Relaxed structures: R-3c IrF3(10-14) on F-43m InP(110)

2 cells of IrF3(10-14) on 3 of InP(110), with [20-2-1] along [1-1-2]; the film is strained by +4.3% and −0.4% in the plane and −2.6% along its normal. The learned potential PET-MAD placed the film on the substrate, for up to three pairs of terminations. DFT then relaxed up to 6 Å on each side of the interface, with the rest of the substrate held and the rest of the film rigid, and the same atoms of each slab alone.

The interface (84 F, 33 In, 28 Ir and 33 P atoms), relaxed in r2SCAN+rVV10:
178
Lattice="4.162 5.886 0 -8.3241 5.886 0 0 0 53.76" pbc="T T F"
P -2.083 4.235 6.871
P 2.079 4.235 6.871
P -2.083 10.121 6.871
In -4.165 5.468 7.532
In -0.003 5.468 7.532
In -4.165 11.354 7.532
In -2.078 2.93 9.091
In -6.24 8.816 9.091
In -2.078 8.816 9.091
P 0.002 1.466 9.191
P -4.16 7.352 9.191
P 0.002 7.352 9.191
P -2.08 4.383 11.225
P 2.082 4.383 11.225
P -2.08 10.269 11.225
In -4.16 5.865 11.285
In 0.002 5.865 11.285
In -4.16 11.752 11.285
P 0 1.472 13.331
In -2.081 2.943 13.331
In 2.081 2.943 13.331
P -4.162 7.357 13.331
P 0 7.357 13.331
In -2.081 8.829 13.331
In 0 0 15.412
P -6.243 4.414 15.412
P -2.081 4.415 15.412
P 2.081 4.415 15.412
In -4.162 5.886 15.412
In 0 5.886 15.412
P 0 1.472 17.493
In -2.081 2.943 17.493
In 2.081 2.943 17.493
P -4.162 7.357 17.493
P 0 7.357 17.493
In -2.081 8.829 17.493
In 0 0 19.574
P -6.243 4.414 19.574
P -2.081 4.415 19.574
P 2.081 4.415 19.574
In -4.162 5.886 19.574
In 0 5.886 19.574
P 0 1.472 21.655
In -2.081 2.943 21.655
In 2.081 2.943 21.655
P -4.162 7.357 21.655
P 0 7.357 21.655
In -2.081 8.829 21.655
In 0.037 5.777 23.623
P -2.103 4.413 23.748
P -2.097 10.295 23.732
In -4.148 11.755 23.69
In -4.19 5.916 23.772
P 2.141 4.353 23.855
P -0.078 7.495 25.472
P 0.177 1.546 25.669
In -2.004 2.778 25.721
In -2.214 8.795 25.783
P -4.208 7.238 25.986
In 2.143 3.08 26.192
In -0.277 5.873 27.305
In -4.029 5.388 27.818
In -8.139 6.141 27.84
P -1.886 4.017 27.907
P 2.032 5.063 27.911
P -2.144 10.13 27.969
F 0.583 2.407 28.777
F 0.276 7.337 28.863
F -2.941 6.543 29.358
F -1.23 1.241 29.81
Ir -0.945 3.229 29.83
Ir 1.305 5.979 29.929
F -4.386 8.655 29.854
F -3.865 11.167 29.874
F -0.468 5.127 30.149
Ir -2.648 9.66 30.123
Ir -4.746 6.726 30.201
F -5.14 4.787 30.568
F -1.543 8.05 30.8
F -2.548 3.892 30.882
F -6.596 6.917 30.911
F 2.208 4.562 31.034
F 0.069 3.052 31.733
F 0.9 7.222 31.66
F -3.657 6.371 31.913
F -3.269 9.909 32.101
F -1.126 5.678 32.631
Ir -0.783 7.659 32.646
F -0.584 0.69 32.658
Ir 1.157 1.694 32.693
Ir -2.887 4.713 32.688
F -5.4 8.511 32.731
Ir -5.067 10.476 32.742
F -4.623 3.739 32.784
F -2.009 3.109 33.529
F 1.448 5.069 33.493
F -6.106 6.061 33.509
F -2.564 7.949 33.571
F 0.758 2.541 34.471
F -3.404 5.484 34.471
F 0.076 7.437 34.472
F -4.087 10.38 34.472
Ir -1.043 2.922 35.286
F -0.719 4.899 35.287
Ir -5.205 5.865 35.286
Ir 1.036 5.867 35.286
F 2.791 6.832 35.283
F -4.881 7.842 35.287
Ir -3.126 8.81 35.286
F -1.371 9.775 35.283
F -2.841 3.3 36.102
F 1.993 4.298 36.103
F -7.003 6.243 36.102
F -2.169 7.242 36.103
F -0.108 2.763 37.055
F -4.27 5.706 37.055
F 0.574 6.695 37.054
F -3.588 9.638 37.054
Ir -3.31 4.136 37.869
F -1.554 5.101 37.866
F 3.259 6.111 37.87
Ir -7.472 7.079 37.869
Ir -1.227 7.076 37.869
F -5.716 8.044 37.866
F -0.903 9.054 37.87
Ir -5.389 10.019 37.869
F -2.353 2.567 38.686
F 1.137 4.511 38.685
F -6.515 5.51 38.686
F -3.025 7.454 38.685
F 0.39 2.021 39.637
F -3.772 4.964 39.637
F -0.292 6.917 39.637
F -4.454 9.86 39.637
F 2.424 6.312 40.448
F -1.738 9.255 40.448
Ir -1.411 2.402 40.451
F -1.086 4.379 40.453
Ir -5.573 5.345 40.451
Ir 0.668 5.347 40.451
F -5.249 7.322 40.453
Ir -3.494 8.29 40.451
F -3.209 2.78 41.267
F 1.625 3.778 41.269
F -7.371 5.723 41.267
F -2.537 6.721 41.269
F -0.483 2.203 42.226
F -4.645 5.146 42.226
F 0.174 6.158 42.225
F -3.988 9.101 42.225
Ir -3.684 3.585 43.064
Ir 2.544 3.596 43.064
F -1.931 4.557 43.079
F 2.876 5.572 43.077
Ir -7.846 6.528 43.064
Ir -1.618 6.539 43.064
F -6.093 7.5 43.079
F -1.286 8.515 43.077
F -2.713 2.01 43.911
F 0.733 3.987 43.908
F -6.875 4.953 43.911
F -3.429 6.93 43.908
F -0.036 1.465 44.81
F -4.198 4.408 44.81
F -0.673 6.322 44.811
F -4.835 9.265 44.811
Ir -1.883 1.725 45.695
Ir -6.045 4.668 45.695
Ir 0.196 4.671 45.695
Ir -3.966 7.614 45.695
F -1.573 3.727 45.797
F 1.983 5.626 45.783
F -5.735 6.67 45.797
F -2.179 8.569 45.783
F 0.817 3.301 46.866
F -3.345 6.245 46.866
F 0.779 7.73 46.865
F -3.383 10.673 46.865

The strained slab of R-3c IrF3(10-14) alone (84 F and 28 Ir atoms), relaxed in r2SCAN+rVV10:
112
Lattice="4.162 5.886 0 -8.3241 5.886 0 0 0 32" pbc="T T F"
F 0.95 3.318 7.086
F -3.212 6.26 7.086
F 0.77 7.859 7.085
F -3.391 10.802 7.086
F -0.917 1.543 8.161
Ir -0.577 3.525 8.21
F -5.079 4.486 8.161
F -0.281 5.508 8.161
Ir -4.739 6.468 8.21
Ir 1.475 6.488 8.21
F -4.443 8.451 8.16
Ir -2.687 9.431 8.21
F -2.433 3.794 9.089
F 2.347 4.828 9.089
F -6.595 6.737 9.089
F -1.815 7.771 9.089
F 0.179 3.245 10.014
F -3.983 6.188 10.013
F 0.958 7.109 10.013
F -3.204 10.051 10.014
F -0.543 0.712 10.806
F -4.705 3.655 10.806
Ir -2.956 4.63 10.81
F -1.189 5.584 10.807
Ir -7.118 7.573 10.81
Ir -0.853 7.558 10.81
F -5.352 8.527 10.807
Ir -5.015 10.5 10.81
F -2.001 3.074 11.65
F 1.524 4.997 11.651
F -6.163 6.017 11.65
F -2.639 7.94 11.651
F 0.747 2.5 12.601
F -3.415 5.443 12.601
F 0.065 7.396 12.602
F -4.097 10.339 12.602
Ir -1.054 2.881 13.416
F -0.729 4.859 13.417
Ir -5.216 5.824 13.416
Ir 1.025 5.827 13.416
F 2.781 6.792 13.413
F -4.891 7.801 13.417
Ir -3.137 8.77 13.416
F -1.381 9.735 13.413
F -2.852 3.259 14.232
F 1.982 4.258 14.233
F -7.014 6.202 14.232
F -2.18 7.201 14.233
F -0.119 2.722 15.185
F -4.281 5.665 15.185
F 0.563 6.655 15.184
F -3.599 9.598 15.184
Ir -3.321 4.095 15.998
F -1.565 5.06 15.995
F 3.249 6.07 16
Ir -7.483 7.038 15.998
Ir -1.238 7.035 15.998
F -5.727 8.003 15.995
F -0.913 9.013 16
Ir -5.4 9.978 15.998
F -2.364 2.526 16.816
F 1.126 4.471 16.814
F -6.526 5.469 16.816
F -3.036 7.413 16.814
F 0.379 1.98 17.766
F -3.783 4.923 17.766
F -0.303 6.876 17.767
F -4.465 9.819 17.767
Ir -1.422 2.361 18.581
F -1.097 4.338 18.582
Ir -5.584 5.304 18.581
Ir 0.657 5.306 18.581
F 2.413 6.271 18.578
F -5.259 7.281 18.582
Ir -3.505 8.249 18.581
F -1.749 9.214 18.578
F -3.22 2.739 19.397
F 1.614 3.737 19.398
F -7.382 5.682 19.397
F -2.548 6.68 19.398
F -0.493 2.162 20.356
F -4.655 5.105 20.356
F 0.164 6.117 20.355
F -3.998 9.06 20.355
Ir -3.695 3.544 21.193
F -1.942 4.516 21.208
F 2.865 5.531 21.207
Ir -7.857 6.487 21.193
Ir -1.629 6.498 21.194
F -6.104 7.459 21.208
F -1.297 8.474 21.207
Ir -5.791 9.441 21.194
F -2.724 1.969 22.041
F 0.723 3.946 22.038
F -6.886 4.912 22.041
F -3.439 6.889 22.038
F -0.047 1.424 22.939
F -4.209 4.367 22.939
F -0.684 6.282 22.94
F -4.846 9.225 22.94
Ir -1.893 1.684 23.824
Ir -6.055 4.627 23.824
Ir 0.185 4.631 23.825
Ir -3.977 7.574 23.825
F -1.584 3.686 23.927
F 1.972 5.585 23.912
F -5.746 6.629 23.927
F -2.19 8.528 23.912
F 0.807 3.261 24.996
F -3.355 6.204 24.996
F 0.768 7.689 24.995
F -3.394 10.632 24.995

The interface (84 F, 33 In, 28 Ir and 33 P atoms), relaxed in r2SCAN+rVV10:
178
Lattice="4.162 5.886 0 -8.3241 5.886 0 0 0 53.76" pbc="T T F"
P -2.083 4.235 6.576
P 2.079 4.235 6.576
P -2.083 10.121 6.576
In -4.165 5.468 7.237
In -0.003 5.468 7.237
In -4.165 11.354 7.237
In -2.078 2.93 8.796
In -6.24 8.816 8.796
In -2.078 8.816 8.796
P 0.002 1.466 8.896
P -4.16 7.352 8.896
P 0.002 7.352 8.896
P -2.08 4.383 10.93
P 2.082 4.383 10.93
P -2.08 10.269 10.93
In -4.16 5.865 10.99
In 0.002 5.865 10.99
In -4.16 11.752 10.99
P 0 1.472 13.036
In -2.081 2.943 13.036
In 2.081 2.943 13.036
P -4.162 7.357 13.036
P 0 7.357 13.036
In -2.081 8.829 13.036
In 0 0 15.117
P -6.243 4.414 15.117
P -2.081 4.415 15.117
P 2.081 4.415 15.117
In -4.162 5.886 15.117
In 0 5.886 15.117
P 0 1.472 17.198
In -2.081 2.943 17.198
In 2.081 2.943 17.198
P -4.162 7.357 17.198
P 0 7.357 17.198
In -2.081 8.829 17.198
In 0 0 19.279
P -6.243 4.414 19.279
P -2.081 4.415 19.279
P 2.081 4.415 19.279
In -4.162 5.886 19.279
In 0 5.886 19.279
P 0 1.472 21.36
In -2.081 2.943 21.36
In 2.081 2.943 21.36
P -4.162 7.357 21.36
P 0 7.357 21.36
In -2.081 8.829 21.36
P 2.039 4.415 23.439
P -6.225 4.457 23.403
In -4.081 5.82 23.369
In 4.111 5.887 23.415
P -2.059 4.338 23.523
In -0.026 5.921 23.501
P -4.055 7.384 25.342
P -0.164 1.575 25.433
In -6.225 8.66 25.374
In -1.95 8.804 25.434
In -2.264 3.042 25.799
P 0.007 7.143 25.757
P -5.986 4.899 27.089
In -4.283 11.527 27.14
P 2.472 3.66 27.711
In 0.582 5.325 27.804
In -4.024 6.892 27.86
P -2.478 4.847 27.96
F 1.693 7.215 28.28
F -2.239 9.953 28.569
F -3.786 3.784 28.744
F 0.174 0.854 28.996
Ir -5.289 8.366 29.605
Ir -1.163 5.097 29.659
F -0.831 7.14 29.71
F -5.627 6.33 29.794
Ir 0.986 8.105 29.929
F -1.39 3.121 30.006
Ir -7.289 5.264 30.045
F -4.857 10.214 30.189
F 1.201 2.92 30.767
F -3.12 5.64 30.82
F 1.792 6.544 30.844
F -2.344 9.521 30.886
F -0.28 5.1 31.595
F -7.893 6.282 31.639
F -4.524 7.913 31.555
F -3.75 3.087 31.668
Ir 0.708 3.62 32.544
F -5.246 5.502 32.549
Ir -3.507 6.495 32.542
F -1.719 7.429 32.529
F -1.044 2.626 32.556
F 2.479 4.557 32.607
Ir 2.808 6.524 32.576
Ir -1.354 9.399 32.588
F -2.489 4.973 33.401
F 1.025 6.878 33.413
F -6.646 7.948 33.397
F -3.141 9.856 33.391
F -0.412 0.494 34.344
F -4.574 3.437 34.344
F 0.27 4.427 34.343
F -3.892 7.37 34.343
F -1.858 2.832 35.155
Ir -1.53 4.808 35.158
F -6.02 5.775 35.155
F -1.206 6.785 35.159
Ir -5.693 7.751 35.158
Ir 0.549 7.753 35.158
F -5.368 9.729 35.159
Ir -3.614 10.697 35.158
F 0.833 2.243 35.974
F -3.329 5.186 35.974
F 1.505 6.185 35.975
F -2.657 9.128 35.975
F -0.596 4.649 36.927
F -4.758 7.592 36.927
F 0.086 8.581 36.926
F -4.076 11.524 36.926
F -1.39 2.111 37.742
Ir 0.365 3.079 37.741
F 2.12 4.044 37.738
F -5.552 5.054 37.742
Ir -3.797 6.022 37.741
Ir 2.448 6.019 37.741
F -2.042 6.987 37.738
Ir -1.714 8.962 37.741
F -2.841 4.453 38.558
F 0.65 6.397 38.557
F -7.003 7.396 38.558
F -3.513 9.341 38.557
F -0.098 3.907 39.509
F 3.382 5.86 39.51
F -4.26 6.85 39.509
F -0.78 8.803 39.51
F -2.226 2.312 40.321
Ir -1.898 4.288 40.323
F -6.388 5.255 40.321
F -1.574 6.265 40.325
Ir -6.06 7.231 40.323
Ir 0.181 7.233 40.323
F -5.736 9.208 40.325
Ir -3.981 10.176 40.323
F 0.466 1.723 41.139
F -3.696 4.666 41.139
F 1.137 5.664 41.141
F -3.025 8.607 41.141
F -0.973 4.083 42.1
F -5.135 7.026 42.1
F -0.284 8.06 42.092
F -4.446 11.004 42.092
F -1.77 1.566 42.918
Ir -0.001 2.517 42.938
F 1.759 3.488 42.933
F -5.932 4.509 42.918
Ir -4.163 5.46 42.938
Ir 2.072 5.474 42.919
F -2.403 6.431 42.933
Ir -2.09 8.417 42.919
F -3.289 3.899 43.837
F 0.288 5.784 43.777
F -7.451 6.842 43.837
F -3.874 8.726 43.777
F 3.038 5.346 44.66
F -1.124 8.289 44.66
F -0.398 3.2 44.79
F -4.56 6.143 44.79
Ir -2.178 3.74 45.502
Ir -6.34 6.683 45.502
Ir -0.155 6.714 45.545
Ir -4.317 9.657 45.545
F -1.889 5.734 45.591
F 1.627 7.637 45.563
F -6.051 8.677 45.591
F -2.535 10.58 45.563
F 0.562 5.204 46.442
F -3.6 8.147 46.442
F -0.526 7.647 47.147
F -4.689 10.59 47.147

The strained slab of R-3c IrF3(10-14) alone (84 F and 28 Ir atoms), relaxed in r2SCAN+rVV10:
112
Lattice="4.162 5.886 0 -8.3241 5.886 0 0 0 32" pbc="T T F"
F -2.994 10.127 6.623
F 1.19 7.617 6.673
F 0.081 0.811 7.25
F -4.373 3.894 7.65
F -5.773 6.192 8.022
Ir -5.387 8.143 8.205
F -5.096 10.142 8.236
Ir -3.35 11.116 8.184
Ir -3.354 2.465 8.357
F -1.747 3.59 8.474
F -0.908 7.363 8.501
Ir -1.45 5.503 8.834
F -3.336 6.214 8.753
F 1.182 2.713 9.032
F 2.017 6.829 9.025
F -2.511 9.556 9.188
F 0.36 5.005 9.446
F -7.876 6.194 9.949
F -4.591 8.08 10.056
F -3.758 3.288 10.156
F -5.276 5.604 10.747
F -0.98 2.643 10.811
Ir 0.798 3.584 10.781
F 2.545 4.558 10.836
Ir 2.841 6.549 10.81
Ir -3.529 6.583 10.782
Ir -1.425 9.501 10.867
F -1.766 7.545 10.959
F 1.018 6.89 11.639
F -3.24 9.832 11.646
F -2.516 5.028 11.659
F -6.771 7.873 11.738
F -0.433 0.452 12.604
F -4.595 3.395 12.604
F 0.25 4.385 12.604
F -3.913 7.328 12.604
F -1.879 2.791 13.415
Ir -1.551 4.766 13.418
F -6.041 5.734 13.415
F -1.227 6.744 13.419
Ir -5.713 7.709 13.418
Ir 0.528 7.712 13.418
F -5.389 9.687 13.419
Ir -3.634 10.655 13.418
F 0.813 2.201 14.234
F -3.349 5.144 14.234
F 1.484 6.143 14.236
F -2.678 9.086 14.236
F -0.617 4.607 15.187
F -4.779 7.55 15.187
F 0.066 8.54 15.186
F -4.096 11.482 15.186
F -1.411 2.069 16.002
Ir 0.344 3.037 16.001
F 2.099 4.002 15.998
F -5.573 5.012 16.002
Ir -3.818 5.98 16.001
Ir 2.427 5.978 16.001
F -2.063 6.945 15.998
Ir -1.735 8.921 16.001
F -2.861 4.411 16.818
F 0.629 6.356 16.817
F -7.023 7.354 16.818
F -3.533 9.299 16.817
F -0.118 3.865 17.769
F 3.361 5.818 17.77
F -4.28 6.808 17.769
F -0.8 8.761 17.77
F -2.247 2.27 18.581
Ir -1.919 4.246 18.584
F -6.409 5.213 18.581
F -1.595 6.223 18.585
Ir -6.081 7.189 18.584
Ir 0.16 7.191 18.584
F -5.757 9.166 18.585
Ir -4.002 10.134 18.584
F 0.445 1.681 19.4
F -3.717 4.624 19.4
F 1.117 5.623 19.401
F -3.045 8.566 19.401
F -0.994 4.041 20.361
F -5.156 6.984 20.361
F -0.304 8.019 20.352
F -4.466 10.962 20.352
F -1.791 1.524 21.178
Ir -0.021 2.475 21.198
F 1.738 3.446 21.193
F -5.953 4.467 21.178
Ir -4.184 5.418 21.198
Ir 2.052 5.433 21.179
F -2.424 6.389 21.193
Ir -2.111 8.376 21.179
F 0.267 5.742 22.037
F -3.895 8.685 22.037
F -3.31 3.857 22.097
F -7.472 6.801 22.097
F 3.018 5.304 22.92
F -1.144 8.248 22.92
F -0.418 3.158 23.05
F -4.58 6.101 23.05
Ir -2.198 3.698 23.762
Ir -6.36 6.641 23.762
Ir -0.176 6.672 23.805
F 1.607 7.595 23.823
Ir -4.338 9.615 23.805
F -2.555 10.538 23.823
F -1.91 5.692 23.851
F -6.072 8.636 23.851
F 0.542 5.162 24.702
F -3.62 8.105 24.702
F -0.547 7.605 25.407
F -4.709 10.548 25.407

The interface (84 F, 33 In, 28 Ir and 33 P atoms), relaxed in r2SCAN+rVV10:
178
Lattice="4.162 5.886 0 -8.3241 5.886 0 0 0 56" pbc="T T F"
P -2.083 4.235 7.579
P 2.079 4.235 7.579
P -2.083 10.121 7.579
In -4.165 5.468 8.24
In -0.003 5.468 8.24
In -4.165 11.354 8.24
In -2.078 2.93 9.799
In -6.24 8.816 9.799
In -2.078 8.816 9.799
P 0.002 1.466 9.899
P -4.16 7.352 9.899
P 0.002 7.352 9.899
P -2.08 4.383 11.933
P 2.082 4.383 11.933
P -2.08 10.269 11.933
In -4.16 5.865 11.993
In 0.002 5.865 11.993
In -4.16 11.752 11.993
P 0 1.472 14.039
In -2.081 2.943 14.039
In 2.081 2.943 14.039
P -4.162 7.357 14.039
P 0 7.357 14.039
In -2.081 8.829 14.039
In 0 0 16.12
P -6.243 4.414 16.12
P -2.081 4.415 16.12
P 2.081 4.415 16.12
In -4.162 5.886 16.12
In 0 5.886 16.12
P 0 1.472 18.201
In -2.081 2.943 18.201
In 2.081 2.943 18.201
P -4.162 7.357 18.201
P 0 7.357 18.201
In -2.081 8.829 18.201
In 0 0 20.282
P -6.243 4.414 20.282
P -2.081 4.415 20.282
P 2.081 4.415 20.282
In -4.162 5.886 20.282
In 0 5.886 20.282
P 0 1.472 22.363
In -2.081 2.943 22.363
In 2.081 2.943 22.363
P -4.162 7.357 22.363
P 0 7.357 22.363
In -2.081 8.829 22.363
In -4.222 5.89 24.398
In -4.142 11.662 24.359
P 2.035 4.396 24.465
P -2.091 4.469 24.451
In 0.012 5.934 24.505
P -2.049 10.223 24.529
In -2.184 2.657 26.187
P -4.149 7.544 26.289
P -0.062 1.358 26.422
In 1.956 2.856 26.52
P -0.016 7.201 26.748
In -1.983 8.858 26.788
In -4.006 5.968 28.226
In -4.207 11.489 28.38
P 2.096 4.15 28.747
P -6.138 4.596 28.782
F -4.075 3.108 29.384
F -3.8 7.883 29.381
F 0.535 1.465 29.47
In 0.104 6.603 29.451
F -2.154 1.685 29.787
P -2.093 5.375 29.787
Ir -5.153 4.056 30.785
Ir 1.504 4.427 30.762
F -0.267 3.481 30.946
F -4.828 6.069 30.904
F 3.274 5.412 31.023
Ir -3.061 7.015 31.027
Ir -0.625 1.523 31.076
F -1.317 8.001 31.105
F -3.367 3.766 31.941
F 0.273 5.894 31.945
F -3.975 8.794 31.896
F -7.224 7.088 32.012
F -6.058 4.522 32.569
F 1.775 3.686 32.716
F -1.772 1.517 32.752
F -2.499 6.283 32.823
F -1.02 3.993 33.64
F -5.138 7.017 33.622
Ir -4.859 9.011 33.648
Ir -2.782 3.022 33.669
Ir -6.88 6.035 33.662
Ir -0.7 5.979 33.68
F -0.38 7.952 33.69
F -4.497 10.986 33.671
F 0.485 1.678 34.533
F -3.776 4.571 34.486
F 1.102 5.644 34.511
F -3.094 8.535 34.495
F -2.319 2.208 35.446
F -6.481 5.151 35.446
F -1.637 6.14 35.445
F -5.799 9.083 35.445
Ir -0.519 1.826 36.26
F -0.191 3.803 36.261
Ir -4.681 4.769 36.26
Ir 1.565 4.768 36.26
F 3.319 5.735 36.257
F -4.353 6.746 36.261
Ir -2.597 7.711 36.26
F -0.843 8.678 36.257
F -2.883 4.39 37.077
F 0.61 6.337 37.076
F -7.045 7.333 37.077
F -3.553 9.28 37.076
F -1.453 1.986 38.028
F 2.027 3.94 38.029
F -5.615 4.929 38.028
F -2.135 6.883 38.029
Ir -2.413 3.556 38.843
F -0.659 4.524 38.84
Ir -6.575 6.499 38.843
Ir -0.335 6.5 38.843
F -4.821 7.467 38.84
F -0.007 8.477 38.844
Ir -4.497 9.443 38.843
F -4.169 11.42 38.844
F 0.793 2.183 39.659
F -3.369 5.126 39.659
F 1.463 6.121 39.66
F -2.699 9.064 39.66
F -1.951 2.728 40.611
F -6.113 5.671 40.611
F -1.269 6.66 40.611
F -5.431 9.603 40.611
F -0.475 0.369 41.422
Ir -0.151 2.346 41.425
F -4.637 3.312 41.422
F 0.177 4.323 41.426
Ir -4.313 5.289 41.425
Ir 1.933 5.288 41.425
F -3.985 7.266 41.426
Ir -2.229 8.231 41.425
F -2.515 4.91 42.243
F 0.977 6.857 42.241
F -6.677 7.853 42.243
F -3.185 9.8 42.241
F -1.076 2.526 43.197
F 2.416 4.477 43.197
F -5.238 5.469 43.197
F -1.745 7.42 43.197
F -3.781 3.145 44.03
Ir -2.021 4.107 44.022
F -0.261 5.071 44.038
F -7.943 6.088 44.03
Ir -6.183 7.05 44.022
Ir 0.058 7.051 44.023
F -4.423 8.014 44.038
Ir -4.104 9.993 44.023
F 1.212 2.697 44.928
F -2.949 5.64 44.928
F 1.81 6.689 44.939
F -2.352 9.632 44.939
F -1.584 3.318 45.82
F -5.746 6.261 45.82
F -0.848 7.182 45.814
F -5.01 10.125 45.814
F -0.155 0.732 46.732
Ir 0.096 2.72 46.697
F -4.317 3.675 46.732
Ir 2.222 5.639 46.702
Ir -4.066 5.663 46.697
Ir -1.94 8.582 46.702
F 0.437 4.727 46.767
F -3.725 7.67 46.767
F -0.781 2.685 48.383
F 2.521 4.807 48.384
F -4.943 5.628 48.383
F -1.641 7.75 48.384

The strained slab of R-3c IrF3(10-14) alone (84 F and 28 Ir atoms), relaxed in r2SCAN+rVV10:
112
Lattice="4.162 5.886 0 -8.3241 5.886 0 0 0 33.6" pbc="T T F"
F 0.572 5.199 7.522
F -2.618 6.082 7.518
F -2.25 10.155 7.648
F 1.282 2.573 8.097
F -1.083 3.832 8.808
F -4.83 6.146 9.024
F -1.275 8.051 9.003
Ir -5.187 4.165 9.055
Ir 0.903 4.266 9.098
F 2.678 4.872 9.135
Ir -3.024 7.049 9.054
Ir -0.253 2.1 9.351
F -7.505 6.42 9.847
F -3.377 4.018 10.032
F 0.318 5.943 10.003
F -3.835 8.671 10.026
F -1.719 1.726 10.676
F 1.636 3.455 10.924
F -5.825 4.402 10.918
F -2.528 6.602 10.939
Ir -2.782 3.122 11.707
F -1.036 4.104 11.703
Ir -6.932 5.918 11.689
Ir -0.719 6.086 11.718
F -5.196 6.924 11.687
F -0.38 8.053 11.717
Ir -4.88 8.912 11.71
F -4.537 10.872 11.734
F 0.389 1.596 12.513
F 1.068 5.657 12.539
F -3.733 4.657 12.564
F -3.082 8.599 12.556
F -2.324 2.252 13.492
F -6.486 5.195 13.492
F -1.643 6.184 13.491
F -5.804 9.127 13.491
Ir -0.524 1.87 14.306
F -0.196 3.847 14.307
Ir -4.686 4.813 14.306
Ir 1.56 4.812 14.306
F 3.314 5.779 14.303
F -4.358 6.79 14.307
Ir -2.602 7.755 14.306
F -0.848 8.722 14.303
F -2.888 4.434 15.123
F 0.604 6.381 15.122
F -7.05 7.377 15.123
F -3.558 9.324 15.122
F -1.458 2.03 16.074
F 2.022 3.984 16.075
F -5.621 4.973 16.074
F -2.14 6.927 16.075
Ir -2.418 3.601 16.889
F -0.664 4.568 16.886
Ir -6.58 6.544 16.889
Ir -0.34 6.545 16.889
F -4.827 7.511 16.886
F -0.012 8.522 16.89
Ir -4.502 9.488 16.889
F -4.174 11.465 16.89
F 0.788 2.227 17.705
F -3.374 5.17 17.705
F 1.458 6.166 17.706
F -2.704 9.109 17.706
F -1.956 2.773 18.657
F -6.118 5.716 18.657
F -1.275 6.705 18.657
F -5.437 9.648 18.657
F -0.481 0.413 19.468
Ir -0.156 2.39 19.471
F -4.643 3.357 19.468
F 0.172 4.367 19.472
Ir -4.318 5.333 19.471
Ir 1.928 5.332 19.471
F -3.99 7.31 19.472
Ir -2.234 8.275 19.471
F -2.52 4.954 20.289
F 0.972 6.902 20.287
F -6.682 7.897 20.289
F -3.19 9.845 20.287
F -1.081 2.571 21.244
F 2.411 4.521 21.243
F -5.243 5.514 21.244
F -1.751 7.464 21.243
F -3.786 3.189 22.076
Ir -2.026 4.151 22.068
F -0.266 5.115 22.084
F -7.948 6.133 22.076
Ir -6.188 7.094 22.068
Ir 0.052 7.095 22.069
F -4.428 8.058 22.084
Ir -4.11 10.038 22.069
F 1.207 2.741 22.974
F -2.955 5.684 22.974
F 1.805 6.733 22.985
F -2.357 9.676 22.985
F -1.589 3.362 23.866
F -5.751 6.305 23.866
F -0.853 7.226 23.86
F -5.015 10.169 23.86
Ir 0.091 2.764 24.743
Ir -4.072 5.707 24.743
Ir 2.217 5.683 24.748
Ir -1.945 8.626 24.748
F -0.16 0.776 24.778
F -4.322 3.719 24.778
F 0.432 4.771 24.813
F -3.73 7.714 24.813
F -0.786 2.729 26.429
F 2.516 4.851 26.43
F -4.948 5.672 26.429
F -1.646 7.794 26.43
